Relaxed point defects in SrBi2O4 (C2/m)

Each is one defect in a periodic cell, named by the atoms that it adds and removes. Nearby atoms may have rearranged, and its site needn't be the most stable one. Unless it was free, the lattice is the bulk crystal's, which may come from another functional.

Fe in place of one Bi atom (Bi15FeO32Sr8, atomic moments summing to 2.9 μB), loosely relaxed in r2SCAN+rVV10:
56
Lattice="0.4813 -8.6559 -5.9718 -0.4813 -8.6559 5.9718 -9.1273 -2.164 -6.1495" pbc="T T T"
Sr -3.916 -8.653 -7.601
Bi -7.118 -15.163 -7.261
Bi -7.101 -10.821 -7.263
Bi -7.125 -6.449 -7.253
O -5.08 -10.818 -6.989
O -1.321 -8.926 -7.016
O -5.112 -6.533 -6.998
O -7.336 -12.987 -6.589
O -7.348 -8.655 -6.608
O -7.079 -4.327 -6.518
O -1.017 -10.822 -5.4
O -7.477 -15.149 -5.107
O -3.559 -12.933 -5.088
O -7.465 -10.822 -5.112
O -3.552 -8.709 -5.097
O -7.5 -6.495 -5.109
O -7.467 -2.156 -5.107
Bi -1.534 -8.687 -4.832
Bi -7.816 -17.321 -4.491
Sr -4.737 -15.157 -4.522
Bi -7.869 -12.991 -4.499
Sr -4.81 -10.819 -4.49
Bi -7.852 -8.65 -4.513
Sr -4.735 -6.477 -4.542
Bi -7.779 -4.317 -4.487
O -5.958 -17.329 -3.611
O -6.032 -8.627 -3.563
O -5.942 -4.326 -3.551
O -6.052 -13 -3.54
O -2.86 -2.169 -2.699
O -3.148 -15.165 -2.583
O -3.106 -10.831 -2.613
O -3.143 -6.461 -2.598
Bi -1.324 -15.244 -1.665
Sr -4.411 -12.99 -1.658
Bi -1.262 -10.826 -1.72
Sr -4.37 -8.644 -1.675
Bi -1.322 -6.394 -1.67
Sr -4.397 -4.346 -1.613
Bi -7.586 -10.85 -1.283
Fe -1.909 -2.167 -1.229
O -1.532 -13.046 -1.1
O -1.539 -8.598 -1.108
O -5.572 -10.775 -1.032
O -5.589 -6.505 -0.995
O -1.802 -4.063 -1.042
O -7.857 -8.662 -0.625
O -1.819 -10.821 0.342
O -1.856 -15.223 0.388
O -1.863 -6.418 0.382
O -3.973 -12.985 0.77
O -3.972 -8.655 0.778
Bi -1.97 -12.97 1.059
Bi -1.969 -8.673 1.054
Bi -2.02 -4.3 1.144
Sr -5.153 -10.826 1.436

Fe in place of one Bi atom (Bi15FeO32Sr8, charge +2, atomic moments summing to 2.8 μB), loosely relaxed in r2SCAN+rVV10:
56
Lattice="0.4813 -8.6559 -5.9718 -0.4813 -8.6559 5.9718 -9.1273 -2.164 -6.1495" pbc="T T T"
Sr -3.95 -8.599 -7.602
Bi -6.986 -6.25 -7.566
O -5.226 -10.829 -6.879
O -5.094 -6.497 -6.919
O -7.355 -9.147 -6.655
O -7.326 -12.495 -6.64
O -7.214 -4.313 -6.649
Fe -6.849 -10.812 -6.473
O -1.552 -10.819 -5.536
O -7.679 -15.087 -5.361
O -7.738 -6.539 -5.381
O -7.43 -2.161 -5.193
O -3.637 -13.01 -5.07
O -3.631 -8.645 -5.073
Bi -1.592 -8.639 -4.852
O -7.009 -10.806 -4.756
Bi -7.816 -17.319 -4.57
Bi -7.944 -13.129 -4.593
Bi -7.953 -8.493 -4.599
Bi -7.829 -4.321 -4.576
Sr -4.723 -15.23 -4.527
Sr -4.688 -6.409 -4.521
Sr -4.448 -10.825 -4.408
O -6.007 -17.219 -3.62
O -6.016 -4.434 -3.638
O -6.368 -8.109 -3.279
O -6.364 -13.516 -3.248
O -3.127 -15.16 -2.611
O -3.083 -6.51 -2.603
O -2.985 -10.808 -2.546
O -3.375 -2.155 -2.475
Bi -1.314 -15.177 -1.664
Sr -4.306 -13.013 -1.638
Bi -1.147 -10.823 -1.629
Sr -4.293 -8.629 -1.647
Bi -7.458 -6.72 -1.58
Bi -1.261 -6.463 -1.649
Sr -4.428 -4.385 -1.637
Bi -1.491 -2.177 -1.644
Bi -7.561 -10.818 -1.393
O -5.542 -10.821 -1.217
O -1.625 -12.996 -1.066
O -1.748 -17.321 -1.034
O -1.594 -8.652 -1.047
O -5.553 -6.492 -0.968
O -1.81 -4.335 -1.034
O -7.659 -8.662 -0.665
O -1.884 -15.159 0.406
O -1.566 -10.832 0.486
O -1.746 -6.485 0.458
O -3.978 -12.907 0.801
O -3.967 -8.717 0.793
Bi -1.967 -13.014 1.082
Bi -1.962 -8.653 1.093
Bi -2.076 -4.331 1.12
Sr -5.25 -10.819 1.379
